Relaxed structures from a DFT study of an O vacancy near the interface of amorphous SiO2 on amorphous InGaZnO4

They can include metastable forms and reference structures, such as a clean host or a free molecule. Learned potentials proposed many of the starting structures, and made any amorphous part.

A reaction's end (Ga20H2In20O149Si35Zn20, charge +2), relaxed in HSE06:
246
Lattice="11 0 0 0 11 0 0 0 26.3236" pbc="T T T"
Si 9.396 10.084 0.093
O 6.784 1.86 0.32
O 7.724 9.853 0.281
O 9.809 0.553 0.444
O 1.576 7.569 0.383
O 4.697 3.683 0.534
Zn 8.851 2.141 0.554
Zn 0.431 5.906 0.642
Ga 6.342 0.127 0.667
O 2.135 10.457 0.732
O 2.162 2.555 0.757
In 5.316 5.738 0.824
O 9.507 6.207 1.073
O 6.465 7.478 1.09
O 10.134 9.039 1.163
Ga 1.06 9.072 1.54
In 8.403 7.786 1.692
Zn 2.925 3.884 2.018
In 1.884 1.058 2.207
O 8.977 3.198 2.169
O 0.956 4.826 2.312
O 6.183 10.904 2.449
O 4.2 5.36 2.599
Ga 10.588 3.63 2.851
O 1.985 8.237 2.988
O 0.704 10.431 3.009
Zn 5.011 9.489 3.11
O 5.929 2.808 3.208
H 10.614 7.075 3.171
O 3.479 10.736 3.213
O 0.432 2.097 3.346
H 0.289 7.455 3.257
O 3.115 2.443 3.445
Zn 7.788 2.474 3.474
Zn 3.407 6.974 3.53
O 8.218 8.608 3.576
Ga 5.453 4.488 3.755
In 4.922 1.17 3.95
O 6.945 5.53 3.895
Zn 7.449 10.356 3.952
Ga 2.112 9.811 4.117
O 4.975 7.946 4.167
Zn 0.793 5.532 4.336
O 8.535 0.875 4.358
O 10.216 4.444 4.544
In 10.648 0.652 4.629
Zn 6.649 7.27 4.836
O 2.426 6.142 4.985
In 9.69 8.235 5.006
O 5.8 10.531 4.994
Ga 2.547 2.197 5.221
O 1.766 0.528 5.36
O 4.733 4.54 5.449
In 8.296 4.916 5.421
O 7.271 3.102 5.621
O 10.742 9.795 5.647
O 2.685 8.992 5.661
O 8.357 6.945 5.781
O 4.284 1.872 5.902
O 0.11 6.951 6.003
Zn 4.811 9.148 6.034
O 1.815 3.629 6.133
O 10.203 1.787 6.39
Ga 3.178 4.968 6.352
In 8.082 1.349 6.505
Zn 10.841 3.605 6.467
Ga 1.866 7.514 6.461
Ga 5.617 3.441 6.711
O 6.12 7.923 6.979
O 8.228 10.345 7.036
In 1.973 10.457 7.243
O 9.421 4.798 7.269
O 2.976 6.401 7.456
O 6.134 1.737 7.63
O 6.562 4.86 7.642
Ga 10.066 6.566 7.571
Zn 10.085 9.795 7.567
O 4.166 10.132 7.638
Ga 4.46 0.942 7.661
Ga 7.486 8.841 7.81
O 3.947 3.872 7.897
O 2.681 1.295 8.068
O 9.204 8.096 8.124
O 1.476 8.57 8.061
Zn 5.666 6.607 8.411
Zn 10.389 1.625 8.492
O 8.509 2.235 8.474
Ga 2.388 3.008 8.548
O 0.302 10.934 8.487
Ga 7.912 4.025 8.64
O 0.545 3.263 8.738
O 0.386 6.104 8.786
In 2.273 7.014 9.391
Ga 6.665 1.508 9.484
O 4.326 7.664 9.518
O 6.878 9.275 9.506
O 4.92 0.74 9.714
Ga 10.762 4.658 9.718
In 4.736 9.631 9.777
O 6.576 3.33 9.925
Zn 4.792 4.117 9.863
O 8.929 4.923 9.908
Zn 0.882 9.706 10.091
O 3.1 3.01 10.294
O 6.288 6.178 10.41
O 3.488 5.566 10.556
O 7.613 0.763 10.836
O 2.813 10.141 10.782
In 8.308 9.751 10.949
O 10.257 10.44 10.88
In 3.134 1.129 11.112
O 1.347 8.01 11.06
Ga 7.92 5.863 11.222
O 0.526 4.986 11.349
Ga 4.768 6.753 11.326
O 9.762 2.542 11.448
Zn 2.365 4.317 11.555
O 8.963 7.301 11.665
Ga 10.575 0.943 11.945
In 7.738 2.641 11.885
O 1.275 1.631 12.045
O 4.762 8.533 12.041
O 5.699 2.496 12.337
In 0.122 6.936 12.367
O 7.579 4.644 12.557
Zn 10.549 3.873 12.658
In 2.705 8.934 12.772
O 7.572 9.521 12.852
O 3.604 1.154 13.147
O 4.571 5.748 13.061
O 2.2 6.889 13.367
O 9.912 0.06 13.473
O 2.469 4.209 13.477
Zn 8.503 7.915 13.544
Ga 5.756 9.22 13.549
Si 5.131 1.566 13.567
O 5.935 0.159 13.693
O 10.228 5.533 13.664
O 10.394 8.406 13.703
O 1.358 10.145 13.744
Zn 7.903 0.194 13.944
In 5.968 4.272 13.911
Si 3.131 5.662 13.906
O 8.236 2.121 14.036
In 1.916 2.122 14.062
O 10.858 2.706 14.16
Si 10.838 9.887 14.176
O 6.653 7.775 14.394
O 4.085 9.229 14.522
O 5.158 2.589 14.783
Si 9.475 2.579 15.009
Si 9.765 5.493 15.217
O 8.66 6.683 15.422
O 6.374 5.339 15.537
O 3.448 5.686 15.483
O 9.106 4.06 15.556
Si 7.013 6.769 15.633
O 10.393 10.031 15.74
O 2.106 2.057 16.023
O 0.048 5.739 16.142
Si 4.064 9.71 16.095
O 9.745 1.566 16.229
O 5.407 10.586 16.28
O 7.914 10.806 16.413
O 2.768 10.562 16.501
Si 9.526 0.026 16.668
O 4.404 3.761 17.049
Si 3.612 5.144 17.013
O 6.655 7.455 17.04
O 4.214 8.477 17.108
Si 6.531 0.201 17.236
Si 2.484 1.028 17.173
O 6.321 1.794 17.374
O 2.111 4.985 17.612
Si 0.599 5.548 17.638
Si 4.984 2.555 17.926
Si 5.269 7.528 17.878
O 3.807 1.45 18.026
O 4.48 6.131 17.962
O 1.279 0.916 18.24
O 9.912 10.785 18.2
O 0.597 7.022 18.307
O 10.614 4.57 18.475
O 6.522 10.545 18.713
Si 10.923 0.725 19.063
O 10.087 2.092 19.282
O 5.758 8.101 19.32
O 5.419 3.144 19.377
O 2.64 8.126 19.62
Si 10.377 3.599 19.742
Si 1.198 7.395 19.742
Si 5.912 9.625 19.887
O 4.393 9.995 20.327
O 3.188 4.035 20.396
O 0.266 0.048 20.478
O 0.215 8.408 20.527
O 0.712 3.512 20.634
Si 4.769 3.894 20.629
O 1.397 6.038 20.586
O 9.183 4.158 20.707
O 5.314 5.409 20.852
Si 3.375 8.866 20.862
Si 1.829 4.565 21.051
O 6.783 9.781 21.234
Si 0.651 9.748 21.333
O 2.227 9.636 21.699
O 4.097 7.707 21.758
O 5.048 3.048 21.977
Si 5.048 6.439 22.062
Si 8.886 4.004 22.283
O 7.629 3.037 22.53
O 6.498 6.984 22.487
O 1.97 4.63 22.654
O 10.886 9.822 22.737
Si 6.809 10.391 22.745
O 6.136 0.856 22.823
Si 6.18 2.452 22.944
O 8.937 8.049 22.87
O 10.226 3.505 23.038
O 8.564 5.428 23.043
O 8.383 10.613 23.102
Si 7.892 6.894 23.246
O 4.391 5.583 23.306
Si 9.485 9.485 23.403
Si 2.934 5.087 23.835
O 6.127 9.429 23.832
O 5.825 2.902 24.467
O 2.31 6.419 24.546
Si 10.601 3.514 24.608
O 2.976 3.8 24.843
O 0.766 2.428 24.867
O 7.623 6.951 24.865
O 2.883 9.144 24.988
O 9.762 9.438 24.994
O 3.022 1.001 25.15
O 10.898 4.995 25.267
Si 2.277 2.45 25.45
O 9.17 3.228 25.35
Si 2.744 7.605 25.542
In 6.098 8.414 25.541
In 8.727 5.305 25.706
Si 3.223 10.519 25.814
Si 6.003 3.192 26.037
O 4.272 7.228 26.037
O 6.894 4.557 26.306
O 4.805 10.328 26.291
